Relaxed crystal structures

RbMg4Sn3 (P4/mmm), relaxed in r2SCAN:
{"group": "P4/mmm", "cell": {"a": 4.932, "c": 9.381}, "sites": [["Rb", "1a", 0, 0, 0], ["Mg", "4i", 0, 0.5, 0.3187], ["Sn", "1b", 0, 0, 0.5], ["Sn", "2h", 0.5, 0.5, 0.1516]]}

LaSnBi (Cmcm), relaxed in r2SCAN:
{"group": "Cmcm", "cell": {"a": 4.666, "b": 18.131, "c": 4.487}, "sites": [["La", "4c", 0, 0.1045, 0.25], ["Sn", "4c", 0, 0.4484, 0.25], ["Bi", "4c", 0, 0.749, 0.25]]}

InSn3Te4 (P4/mmm), relaxed in r2SCAN:
{"group": "P4/mmm", "cell": {"a": 4.469, "c": 12.754}, "sites": [["In", "1a", 0, 0, 0], ["Sn", "1b", 0, 0, 0.5], ["Sn", "2h", 0.5, 0.5, 0.2506], ["Te", "1c", 0.5, 0.5, 0], ["Te", "1d", 0.5, 0.5, 0.5], ["Te", "2g", 0, 0, 0.2498]]}

ZrInSn (Cmcm), relaxed in r2SCAN:
{"group": "Cmcm", "cell": {"a": 4.169, "b": 15.58, "c": 4.197}, "sites": [["Zr", "4c", 0, 0.0919, 0.25], ["In", "4c", 0, 0.7541, 0.25], ["Sn", "4c", 0, 0.429, 0.25]]}

ZrInSn (I41/amd), relaxed in r2SCAN:
{"group": "I4_1/amd", "origin": 1, "cell": {"a": 4.225, "c": 30.577}, "sites": [["Zr", "8e", 0, 0, 0.073], ["In", "8e", 0, 0, 0.2493], ["Sn", "8e", 0, 0, 0.4107]]}
